Relaxed structures from a DFT study of these cases:
- (cyclopentadienyl)tris(dimethylamido)hafnium adsorbed on a full inhibitor layer of trimethylamine (bound by NMe3 → C3H8N* + ½ H2; 3.2 per nm²) on bare Ru(0001)
- the reaction HfCp(NMe2)3 → C11H22HfN3* + H* (by C-H scission; HfCp(NMe2)3 = (cyclopentadienyl)tris(dimethylamido)hafnium) at a full inhibitor layer of trimethylamine (bound by NMe3 → C3H8N* + ½ H2; 3.2 per nm²) on bare Ru(0001)
- the reaction [C3H8N]* + HfCp(NMe2)3 → NMe2* + [C3H8N]Hf(C5H5)(NMe2)2* (HfCp(NMe2)3 = (cyclopentadienyl)tris(dimethylamido)hafnium) at a full inhibitor layer of trimethylamine (bound by NMe3 → C3H8N* + ½ H2; 3.2 per nm²) on bare Ru(0001)
- the reaction HfCp(NMe2)3 → Hf(C5H5)(NMe2)2* + NMe2* (HfCp(NMe2)3 = (cyclopentadienyl)tris(dimethylamido)hafnium) at a full inhibitor layer of trimethylamine (bound by NMe3 → C3H8N* + ½ H2; 3.2 per nm²) on bare Ru(0001)
- (cyclopentadienyl)tris(dimethylamido)hafnium adsorbed on a full inhibitor layer of trimethylamine (bound by NMe3 → C3H8N* + ½ H2; 3.2 per nm²), less one molecule per cell, on bare Ru(0001)
- the reaction HfCp(NMe2)3 → C11H22HfN3* + H* (by C-H scission; HfCp(NMe2)3 = (cyclopentadienyl)tris(dimethylamido)hafnium) at a full inhibitor layer of trimethylamine (bound by NMe3 → C3H8N* + ½ H2; 3.2 per nm²), less one molecule per cell, on bare Ru(0001)
- the reaction HfCp(NMe2)3 → Hf(C5H5)(NMe2)2* + NMe2* (HfCp(NMe2)3 = (cyclopentadienyl)tris(dimethylamido)hafnium) at a full inhibitor layer of trimethylamine (bound by NMe3 → C3H8N* + ½ H2; 3.2 per nm²), less one molecule per cell, on bare Ru(0001)
- the reaction [C3H8N]* + HfCp(NMe2)3 → NMe2* + [C3H8N]Hf(C5H5)(NMe2)2* (HfCp(NMe2)3 = (cyclopentadienyl)tris(dimethylamido)hafnium) at a full inhibitor layer of trimethylamine (bound by NMe3 → C3H8N* + ½ H2; 3.2 per nm²), less one molecule per cell, on bare Ru(0001)

They can include metastable forms and reference structures, such as a clean host or a free molecule. Learned potentials proposed many of the starting structures, and made any amorphous part.

A slab (C26H63HfN8Ru100), relaxed in r2SCAN+rVV10 with the first 50 atoms held:
198
Lattice="13.485 0 0 -6.7425 11.6784 0 0 0 30" pbc="T T F"
Ru 0 1.557 6
Ru 2.697 1.557 6
Ru 5.394 1.557 6
Ru 8.091 1.557 6
Ru 10.788 1.557 6
Ru -1.349 3.893 6
Ru 1.348 3.893 6
Ru 4.045 3.893 6
Ru 6.742 3.893 6
Ru 9.439 3.893 6
Ru -2.697 6.229 6
Ru 0 6.229 6
Ru 2.697 6.229 6
Ru 5.394 6.229 6
Ru 8.091 6.229 6
Ru -4.046 8.564 6
Ru -1.349 8.564 6
Ru 1.348 8.564 6
Ru 4.045 8.564 6
Ru 6.742 8.564 6
Ru -5.394 10.9 6
Ru -2.697 10.9 6
Ru 0 10.9 6
Ru 2.697 10.9 6
Ru 5.394 10.9 6
Ru 1.348 0.779 8.126
Ru 4.045 0.779 8.126
Ru 6.742 0.779 8.126
Ru 9.439 0.779 8.126
Ru 12.136 0.779 8.126
Ru 0 3.114 8.126
Ru 2.697 3.114 8.126
Ru 5.394 3.114 8.126
Ru 8.091 3.114 8.126
Ru 10.788 3.114 8.126
Ru -1.349 5.45 8.126
Ru 1.348 5.45 8.126
Ru 4.045 5.45 8.126
Ru 6.742 5.45 8.126
Ru 9.439 5.45 8.126
Ru -2.697 7.786 8.126
Ru 0 7.786 8.126
Ru 2.697 7.786 8.126
Ru 5.394 7.786 8.126
Ru 8.091 7.786 8.126
Ru -4.046 10.121 8.126
Ru -1.349 10.121 8.126
Ru 1.348 10.121 8.126
Ru 4.045 10.121 8.126
Ru 6.742 10.121 8.126
Ru -0.012 1.554 10.238
Ru 5.396 1.555 10.239
Ru 8.097 1.565 10.241
Ru 10.782 1.557 10.241
Ru 4.041 3.883 10.245
Ru 6.748 3.894 10.226
Ru 9.438 3.894 10.244
Ru -2.697 6.236 10.243
Ru 8.094 6.219 10.244
Ru -4.038 8.565 10.242
Ru -1.342 8.564 10.237
Ru 1.342 8.572 10.244
Ru -5.395 10.886 10.241
Ru 5.395 10.906 10.247
Ru 2.699 1.565 10.258
Ru -1.353 3.887 10.257
Ru 1.352 3.886 10.258
Ru -0.003 6.237 10.261
Ru 2.698 6.226 10.266
Ru 5.393 6.236 10.252
Ru 4.054 8.56 10.251
Ru 6.731 8.558 10.265
Ru -2.7 10.89 10.256
Ru 0.001 10.903 10.255
Ru 2.694 10.907 10.26
Ru 4.052 0.736 12.277
Ru 1.328 0.786 12.298
Ru 6.756 0.789 12.318
Ru 8.058 3.085 12.331
Ru 10.829 3.11 12.279
Ru -0.024 3.16 12.294
Ru 5.355 3.17 12.312
Ru -1.322 5.423 12.283
Ru 1.325 5.425 12.285
Ru 4.059 5.433 12.333
Ru 9.455 5.419 12.342
Ru 6.748 5.465 12.272
Ru 2.689 7.797 12.322
Ru 5.387 7.758 12.298
Ru 8.1 7.787 12.306
Ru -4.007 10.15 12.284
Ru -1.387 10.131 12.286
Ru 4.062 10.124 12.275
Ru 6.721 10.102 12.333
Ru 9.451 0.773 12.362
Ru 12.21 0.784 12.355
Ru 2.689 3.097 12.366
Ru -2.774 7.791 12.354
Ru -0.032 7.775 12.355
Ru 1.368 10.056 12.351
C 7.751 2.03 14.143
C -3.931 7.427 14.131
C 1.669 8.895 14.136
C -0.154 0.406 14.15
H 0.947 0.721 14.207
H 6.91 1.242 14.192
C 4.581 3.884 14.172
H 8.445 7.728 14.186
H 2.478 8.061 14.17
H 4.281 4.982 14.261
H 4.407 1.27 14.438
N 8.978 1.292 14.54
H 10.143 3.033 14.462
N 3.356 3.108 14.509
N 9.574 5.989 14.511
N 0.405 8.202 14.511
H 4.483 10.621 14.503
N 6.581 10.637 14.484
H -1.829 5.994 14.595
H -0.692 10.004 14.582
H 7.512 5.831 14.793
H 1.315 6.37 14.887
H -4.846 10.465 14.872
H -0.572 1.007 14.977
H 7.418 2.704 14.954
H 5.338 3.799 14.974
H 2.203 4.761 15.02
H -3.533 8.052 14.951
H 2.043 9.488 14.984
C 3.725 1.821 15.105
C 9.957 2.192 15.145
C 5.319 10.258 15.123
H 1.161 11.281 15.11
C -2.673 5.697 15.229
C -0.516 9.112 15.199
H 5.262 9.175 15.226
H 2.833 1.224 15.287
H 10.889 1.659 15.328
C 8.431 5.622 15.351
C 0.671 7.075 15.411
H -1.464 8.606 15.374
C -5.798 10.253 15.37
C 8.657 0.261 15.532
C 2.482 3.807 15.46
H -2.592 4.637 15.456
H 1.574 3.223 15.618
H 8.467 4.559 15.584
H 7.621 9.186 15.583
H -0.255 6.573 15.681
H 2.808 11.366 15.782
H 3.332 6.647 16.013
H 4.259 1.988 16.052
H 9.566 2.596 16.094
H 5.92 6.108 16.111
H 5.241 10.73 16.115
H -2.638 6.277 16.167
H -0.082 9.43 16.161
H 8.44 6.207 16.284
H 1.163 7.437 16.324
H -5.86 10.814 16.314
H 8.266 0.734 16.446
H 3.01 3.963 16.414
C 5.429 6.868 16.697
C 4.043 7.149 16.651
H 6.041 3.119 17.176
C 3.778 8.209 17.549
C 6.023 7.743 17.631
H 2.813 8.652 17.75
H 6.793 4.604 17.778
H 1.85 5.498 17.844
H 7.067 7.769 17.909
C 6.155 3.764 18.064
H 3.889 2.381 18.221
C 4.999 8.567 18.166
N 4.88 4.222 18.577
H 0.785 6.61 18.724
H 6.704 3.176 18.817
C 1.491 5.771 18.842
Hf 4.471 6.206 18.946
H 5.122 9.339 18.911
C 4.083 3.102 19.031
H 0.917 4.912 19.222
H 3.122 3.442 19.417
N 2.592 6.103 19.721
H 4.592 2.542 19.834
H 6.62 8.416 20.293
N 5.601 6.604 20.596
C 2.122 6.475 21.036
H 1.437 7.336 20.993
C 6.537 7.615 21.026
H 7.542 7.193 21.179
H 4.82 4.763 21.287
H 1.571 5.651 21.514
C 5.547 5.528 21.576
H 6.523 5.033 21.692
H 2.96 6.744 21.68
H 6.233 8.064 21.983
H 5.249 5.908 22.564

A slab (C26H63HfN8Ru100), relaxed in r2SCAN+rVV10 with the first 50 atoms held:
198
Lattice="13.485 0 0 -6.7425 11.6784 0 0 0 30" pbc="T T F"
Ru 0 1.557 6
Ru 2.697 1.557 6
Ru 5.394 1.557 6
Ru 8.091 1.557 6
Ru 10.788 1.557 6
Ru -1.349 3.893 6
Ru 1.348 3.893 6
Ru 4.045 3.893 6
Ru 6.742 3.893 6
Ru 9.439 3.893 6
Ru -2.697 6.229 6
Ru 0 6.229 6
Ru 2.697 6.229 6
Ru 5.394 6.229 6
Ru 8.091 6.229 6
Ru -4.046 8.564 6
Ru -1.349 8.564 6
Ru 1.348 8.564 6
Ru 4.045 8.564 6
Ru 6.742 8.564 6
Ru -5.394 10.9 6
Ru -2.697 10.9 6
Ru 0 10.9 6
Ru 2.697 10.9 6
Ru 5.394 10.9 6
Ru 1.348 0.779 8.126
Ru 4.045 0.779 8.126
Ru 6.742 0.779 8.126
Ru 9.439 0.779 8.126
Ru 12.136 0.779 8.126
Ru 0 3.114 8.126
Ru 2.697 3.114 8.126
Ru 5.394 3.114 8.126
Ru 8.091 3.114 8.126
Ru 10.788 3.114 8.126
Ru -1.349 5.45 8.126
Ru 1.348 5.45 8.126
Ru 4.045 5.45 8.126
Ru 6.742 5.45 8.126
Ru 9.439 5.45 8.126
Ru -2.697 7.786 8.126
Ru 0 7.786 8.126
Ru 2.697 7.786 8.126
Ru 5.394 7.786 8.126
Ru 8.091 7.786 8.126
Ru -4.046 10.121 8.126
Ru -1.349 10.121 8.126
Ru 1.348 10.121 8.126
Ru 4.045 10.121 8.126
Ru 6.742 10.121 8.126
Ru -0.012 1.553 10.239
Ru 5.395 1.553 10.239
Ru 8.097 1.566 10.239
Ru 10.783 1.557 10.241
Ru 4.041 3.883 10.244
Ru 6.748 3.892 10.226
Ru 9.438 3.893 10.244
Ru -2.695 6.237 10.242
Ru 8.092 6.219 10.242
Ru -4.039 8.563 10.242
Ru -1.341 8.564 10.237
Ru 1.343 8.571 10.244
Ru -5.396 10.885 10.241
Ru 5.394 10.905 10.248
Ru 2.701 1.565 10.258
Ru -1.353 3.887 10.257
Ru 1.352 3.885 10.257
Ru -0.003 6.237 10.261
Ru 2.698 6.226 10.267
Ru 5.393 6.237 10.253
Ru 4.054 8.56 10.252
Ru 6.731 8.558 10.266
Ru -2.7 10.89 10.258
Ru 0.001 10.904 10.257
Ru 2.695 10.907 10.258
Ru 4.055 0.734 12.279
Ru 1.33 0.788 12.298
Ru 6.755 0.792 12.32
Ru 8.058 3.087 12.331
Ru 10.83 3.109 12.279
Ru -0.025 3.158 12.294
Ru 5.351 3.167 12.313
Ru -1.32 5.424 12.283
Ru 1.324 5.426 12.285
Ru 4.061 5.436 12.332
Ru 9.458 5.419 12.338
Ru 6.749 5.465 12.273
Ru 2.688 7.797 12.326
Ru 5.386 7.759 12.301
Ru 8.099 7.786 12.306
Ru -1.388 10.134 12.288
Ru 1.371 10.057 12.348
Ru 4.059 10.124 12.276
Ru 6.72 10.1 12.337
Ru -4.008 10.151 12.285
Ru 9.453 0.771 12.361
Ru 12.211 0.782 12.358
Ru 2.688 3.095 12.364
Ru -2.774 7.794 12.353
Ru -0.033 7.776 12.356
C 7.753 2.026 14.14
C -3.927 7.424 14.131
C 1.662 8.902 14.137
C -0.153 0.402 14.154
H 0.944 0.723 14.21
H 6.913 1.237 14.191
C 4.563 3.896 14.16
H 8.448 7.72 14.189
H 2.46 8.056 14.173
H 4.281 4.999 14.258
H 4.38 1.299 14.526
N 8.981 1.291 14.537
H 10.151 3.029 14.452
N 3.333 3.136 14.508
N 9.584 5.984 14.499
N 0.39 8.225 14.513
H -0.695 10.038 14.547
H 4.494 10.598 14.531
N 6.591 10.633 14.491
H -1.818 5.986 14.586
H 7.524 5.822 14.777
H 5.33 3.794 14.948
H 2.17 4.807 14.918
H 1.279 6.392 14.936
H -4.83 10.466 14.854
H -0.577 1.001 14.979
H 7.417 2.698 14.953
H -3.527 8.045 14.952
H 2.044 9.491 14.984
C 9.962 2.191 15.139
C 5.338 10.247 15.146
H 1.164 11.283 15.116
C 3.686 1.872 15.16
C -2.663 5.688 15.217
C -0.529 9.153 15.179
H 2.789 1.28 15.336
H 10.892 1.657 15.324
C 8.442 5.595 15.328
H 5.289 9.163 15.253
C 2.444 3.876 15.41
H -2.585 4.627 15.438
C 0.64 7.116 15.437
H -1.482 8.656 15.355
C -5.776 10.256 15.366
C 8.663 0.262 15.533
H 8.479 4.526 15.523
H 1.533 3.298 15.579
H 7.647 9.191 15.587
H -0.292 6.631 15.717
H 2.815 11.367 15.778
H 5.835 6.134 15.883
H 4.188 2.077 16.119
H 9.573 2.601 16.086
H 3.258 6.69 16.094
H -0.101 9.485 16.138
H 5.267 10.721 16.138
H -2.631 6.263 16.157
H 8.452 6.145 16.282
H 1.134 7.496 16.343
H -5.825 10.825 16.307
H 8.28 0.739 16.448
H 2.95 4.086 16.365
C 5.407 6.812 16.603
C 4.034 7.12 16.706
H 6.177 4.136 16.869
C 6.104 7.587 17.565
H 7.697 3.802 17.719
H 1.143 4.947 17.705
H 7.171 7.576 17.739
C 3.874 8.079 17.732
H 6.34 2.672 17.844
C 6.599 3.743 17.796
H 2.943 8.521 18.06
C 5.155 8.368 18.263
H 2.381 2.929 18.353
H 1.655 6.515 18.353
C 1.615 5.447 18.566
N 2.933 4.917 18.841
Hf 4.698 5.947 18.898
N 6.103 4.46 18.951
H 5.365 9.06 19.065
C 2.844 3.504 19.17
H 3.834 3.088 19.361
H 0.942 5.304 19.426
H 2.225 3.343 20.066
H 7.803 4.009 20.131
C 6.705 3.925 20.158
H 6.473 2.854 20.278
H 6.636 7.385 20.634
N 4.727 6.519 20.851
H 6.339 4.45 21.04
H 2.869 5.756 21.44
C 5.844 7.272 21.381
H 5.547 8.28 21.713
C 3.7 6.33 21.851
H 6.29 6.764 22.25
H 3.306 7.29 22.22
H 4.09 5.788 22.727

A slab (C15H40N5Ru100), relaxed in r2SCAN+rVV10 with the first 50 atoms held:
160
Lattice="13.485 0 0 -6.7425 11.6784 0 0 0 25" pbc="T T F"
Ru 0 1.557 6
Ru 2.697 1.557 6
Ru 5.394 1.557 6
Ru 8.091 1.557 6
Ru 10.788 1.557 6
Ru -1.349 3.893 6
Ru 1.348 3.893 6
Ru 4.045 3.893 6
Ru 6.742 3.893 6
Ru 9.439 3.893 6
Ru -2.697 6.229 6
Ru 0 6.229 6
Ru 2.697 6.229 6
Ru 5.394 6.229 6
Ru 8.091 6.229 6
Ru -4.046 8.564 6
Ru -1.349 8.564 6
Ru 1.348 8.564 6
Ru 4.045 8.564 6
Ru 6.742 8.564 6
Ru -5.394 10.9 6
Ru -2.697 10.9 6
Ru 0 10.9 6
Ru 2.697 10.9 6
Ru 5.394 10.9 6
Ru 1.348 0.779 8.126
Ru 4.045 0.779 8.126
Ru 6.742 0.779 8.126
Ru 9.439 0.779 8.126
Ru 12.136 0.779 8.126
Ru 0 3.114 8.126
Ru 2.697 3.114 8.126
Ru 5.394 3.114 8.126
Ru 8.091 3.114 8.126
Ru 10.788 3.114 8.126
Ru -1.349 5.45 8.126
Ru 1.348 5.45 8.126
Ru 4.045 5.45 8.126
Ru 6.742 5.45 8.126
Ru 9.439 5.45 8.126
Ru -2.697 7.786 8.126
Ru 0 7.786 8.126
Ru 2.697 7.786 8.126
Ru 5.394 7.786 8.126
Ru 8.091 7.786 8.126
Ru -4.046 10.121 8.126
Ru -1.349 10.121 8.126
Ru 1.348 10.121 8.126
Ru 4.045 10.121 8.126
Ru 6.742 10.121 8.126
Ru -0.013 1.558 10.242
Ru 5.389 1.568 10.247
Ru 10.782 1.558 10.24
Ru 4.037 3.895 10.239
Ru 6.741 3.904 10.233
Ru -2.695 6.235 10.248
Ru -0.004 6.239 10.249
Ru 2.702 6.23 10.231
Ru 8.092 6.218 10.247
Ru -4.031 8.565 10.244
Ru -1.337 8.564 10.239
Ru 1.356 8.552 10.245
Ru 4.051 8.554 10.245
Ru -5.39 10.89 10.229
Ru 5.393 10.908 10.245
Ru 2.706 1.563 10.253
Ru 8.09 1.557 10.261
Ru -1.35 3.888 10.253
Ru 1.347 3.887 10.255
Ru 9.431 3.889 10.259
Ru 5.393 6.233 10.252
Ru 6.734 8.558 10.256
Ru -2.695 10.899 10.254
Ru 0.003 10.907 10.273
Ru 2.706 10.908 10.273
Ru 1.325 0.79 12.291
Ru 6.697 0.782 12.307
Ru 5.399 3.115 12.345
Ru 8.142 3.083 12.346
Ru 10.842 3.128 12.274
Ru -0.003 3.163 12.296
Ru 2.678 3.151 12.283
Ru -1.327 5.421 12.28
Ru 1.355 5.419 12.28
Ru 6.699 5.449 12.287
Ru 9.451 5.437 12.348
Ru 4.058 5.461 12.299
Ru 5.378 7.739 12.295
Ru 8.111 7.794 12.296
Ru -4.009 10.148 12.271
Ru -1.377 10.118 12.289
Ru 1.353 10.083 12.311
Ru 4.066 10.127 12.275
Ru 6.731 10.094 12.313
Ru 4.019 0.776 12.371
Ru 9.469 0.791 12.388
Ru 12.216 0.775 12.361
Ru -2.761 7.794 12.359
Ru -0.005 7.763 12.362
Ru 2.703 7.806 12.358
C -0.114 0.341 14.139
C -3.915 7.462 14.126
H 0.997 0.636 14.17
C 5.512 2.081 14.188
H 8.476 7.82 14.162
C 1.871 8.596 14.154
H 1.586 9.701 14.204
H 6.336 1.324 14.261
C 8.613 2.658 14.372
N 4.28 1.337 14.531
H 3.136 3.118 14.516
N 9.5 6.039 14.55
N 0.632 7.859 14.512
N 6.64 10.565 14.47
N 9.318 1.36 14.601
H 1.704 6.046 14.577
H 4.539 10.471 14.552
H 9.287 3.442 14.709
H -1.905 5.939 14.673
H 11.199 2.296 14.782
H -4.781 10.387 14.788
H 7.645 0.101 14.88
H 7.416 6.039 14.85
H -3.497 8.091 14.934
H -0.501 9.566 14.889
H -0.476 0.939 14.989
H 7.717 2.698 14.997
H 5.763 2.813 14.976
H 2.619 8.536 14.965
H -1.495 11.226 14.995
C 5.41 10.121 15.128
C 3.31 2.239 15.157
C 0.978 6.601 15.186
H 5.393 9.03 15.167
H 2.367 1.723 15.329
C -2.773 5.686 15.29
H 0.088 5.992 15.331
C -5.714 10.204 15.331
C 8.534 0.422 15.418
C 10.544 1.638 15.361
C 8.327 5.821 15.416
C -0.242 8.637 15.398
C 4.555 0.24 15.468
H 10.732 4.619 15.509
H 11.07 0.711 15.563
H -1.159 8.08 15.591
H 7.713 9.147 15.589
H 2.397 11.216 15.623
H -3.112 11.387 15.694
H 8.294 4.791 15.762
H 3.712 2.608 16.113
H 5.347 10.532 16.148
H -2.728 6.253 16.234
H 1.445 6.817 16.159
H 10.28 2.119 16.315
H 8.386 6.49 16.288
H 0.271 8.856 16.346
H -5.734 10.805 16.253
H 4.989 0.637 16.398
H 8.249 0.895 16.369

A slab (C26H63HfN8Ru100), relaxed in r2SCAN+rVV10 with the first 50 atoms held:
198
Lattice="13.485 0 0 -6.7425 11.6784 0 0 0 30" pbc="T T F"
Ru 0 1.557 6
Ru 2.697 1.557 6
Ru 5.394 1.557 6
Ru 8.091 1.557 6
Ru 10.788 1.557 6
Ru -1.349 3.893 6
Ru 1.348 3.893 6
Ru 4.045 3.893 6
Ru 6.742 3.893 6
Ru 9.439 3.893 6
Ru -2.697 6.229 6
Ru 0 6.229 6
Ru 2.697 6.229 6
Ru 5.394 6.229 6
Ru 8.091 6.229 6
Ru -4.046 8.564 6
Ru -1.349 8.564 6
Ru 1.348 8.564 6
Ru 4.045 8.564 6
Ru 6.742 8.564 6
Ru -5.394 10.9 6
Ru -2.697 10.9 6
Ru 0 10.9 6
Ru 2.697 10.9 6
Ru 5.394 10.9 6
Ru 1.348 0.779 8.126
Ru 4.045 0.779 8.126
Ru 6.742 0.779 8.126
Ru 9.439 0.779 8.126
Ru 12.136 0.779 8.126
Ru 0 3.114 8.126
Ru 2.697 3.114 8.126
Ru 5.394 3.114 8.126
Ru 8.091 3.114 8.126
Ru 10.788 3.114 8.126
Ru -1.349 5.45 8.126
Ru 1.348 5.45 8.126
Ru 4.045 5.45 8.126
Ru 6.742 5.45 8.126
Ru 9.439 5.45 8.126
Ru -2.697 7.786 8.126
Ru 0 7.786 8.126
Ru 2.697 7.786 8.126
Ru 5.394 7.786 8.126
Ru 8.091 7.786 8.126
Ru -4.046 10.121 8.126
Ru -1.349 10.121 8.126
Ru 1.348 10.121 8.126
Ru 4.045 10.121 8.126
Ru 6.742 10.121 8.126
Ru -0.014 1.552 10.241
Ru 2.697 1.557 10.247
Ru 5.39 1.558 10.234
Ru 10.781 1.561 10.242
Ru 1.347 3.892 10.249
Ru 6.745 3.903 10.233
Ru -2.7 6.232 10.24
Ru 2.717 6.22 10.237
Ru 4.051 8.548 10.234
Ru -4.047 8.559 10.232
Ru -1.344 8.569 10.241
Ru 1.36 8.552 10.246
Ru 6.739 8.551 10.25
Ru -5.394 10.892 10.23
Ru -2.701 10.897 10.242
Ru 5.391 10.909 10.241
Ru 8.093 1.561 10.259
Ru -1.349 3.885 10.252
Ru 4.044 3.911 10.257
Ru 9.432 3.9 10.269
Ru 0 6.245 10.263
Ru 5.388 6.219 10.258
Ru 8.105 6.221 10.253
Ru 0.003 10.91 10.264
Ru 2.71 10.917 10.263
Ru 1.321 0.78 12.288
Ru 4.007 0.767 12.334
Ru 6.7 0.778 12.305
Ru 5.41 3.043 12.334
Ru 2.654 3.124 12.277
Ru 10.843 3.118 12.27
Ru -0.003 3.16 12.294
Ru -1.311 5.421 12.27
Ru 1.334 5.422 12.276
Ru 6.776 5.468 12.31
Ru -2.733 7.797 12.329
Ru 2.663 7.821 12.346
Ru 5.396 7.765 12.292
Ru 8.057 7.783 12.271
Ru -4.025 10.108 12.265
Ru -1.381 10.133 12.275
Ru 1.369 10.107 12.287
Ru 4.068 10.123 12.265
Ru 6.732 10.072 12.31
Ru 9.464 0.797 12.393
Ru 12.213 0.777 12.366
Ru 8.149 3.089 12.356
Ru 9.484 5.476 12.395
Ru -0.015 7.823 12.353
Ru 4.004 5.466 12.501
H 5.383 4.621 13.263
C -0.109 0.315 14.144
C 1.873 8.668 14.128
H 1.741 9.811 14.127
H 1.007 0.572 14.172
C 5.479 2.019 14.193
H 6.275 1.239 14.293
H 3.15 3.136 14.345
C 8.562 2.656 14.391
C -3.029 7.418 14.372
N 4.213 1.306 14.466
N 0.545 8.145 14.547
H 4.504 10.518 14.517
N 6.605 10.536 14.452
N 9.299 1.373 14.615
H -1.576 5.23 14.643
N 9.955 6.033 14.602
H 11.195 2.29 14.733
C 3.618 5.65 14.712
H 0.949 6.084 14.669
H 3.579 6.749 14.701
H 9.177 3.46 14.783
H -3.732 8.127 14.816
H -0.219 10.058 14.817
H -4.825 10.307 14.775
H 6.354 5.087 14.873
H 2.618 5.256 14.878
H -2.073 7.523 14.882
H 7.625 0.145 14.957
H -0.462 0.914 14.997
C 3.23 2.246 14.995
H 7.636 2.645 14.972
H 5.696 2.743 14.997
H 8.011 6.66 14.998
H 2.596 8.59 14.961
H -1.766 11.111 14.979
H 2.26 1.768 15.112
H 5.302 9.032 15.106
C 5.358 10.123 15.091
C 10.542 1.655 15.34
C -2.48 5.258 15.265
C 0.661 6.91 15.321
C -5.765 10.089 15.291
C 4.382 0.217 15.437
H 10.683 4.235 15.433
H 5.897 6.697 15.431
H 7.648 9.009 15.435
C -0.113 9.144 15.399
C 8.541 0.443 15.46
H 11.063 0.726 15.544
C 8.789 6.071 15.484
H 2.395 11.225 15.637
H 8.417 5.063 15.651
C 5.82 5.624 15.68
H -1.097 8.803 15.717
H -3.335 11.481 15.695
N 4.455 5.199 15.788
H -0.308 6.678 15.755
H 3.587 2.638 15.953
H 1.398 7.016 16.126
H 5.302 10.515 16.119
H -2.236 5.717 16.236
H 4.875 0.588 16.347
H 10.308 2.152 16.294
H 0.504 9.34 16.29
H -5.789 10.598 16.268
H 8.302 0.913 16.426
H 9.058 6.529 16.449
H 6.37 5.453 16.616
H 1.663 3.453 16.666
H 0.266 4.515 16.725
H 3.497 7.492 16.843
H 6.06 2.695 17.281
C 1.088 4.104 17.33
H 4.897 8.459 17.328
C 4.051 7.87 17.71
Hf 3.949 4.987 17.792
H 3.584 1.829 17.919
N 1.918 5.154 17.883
C 5.474 3.006 18.135
H 0.636 3.474 18.115
H 0.313 6.488 18.215
H 3.386 8.56 18.252
C 4.164 2.561 18.459
N 4.51 6.785 18.564
C 1.153 6.021 18.752
C 5.862 3.945 19.115
H 6.8 4.48 19.144
H 1.785 6.815 19.153
H 6.159 7.908 19.239
C 3.759 3.21 19.646
H 0.722 5.468 19.602
C 5.318 7.315 19.634
C 4.798 4.072 20.044
H 2.803 3.095 20.134
H 5.733 6.522 20.252
H 4.737 7.986 20.286
H 4.778 4.719 20.907
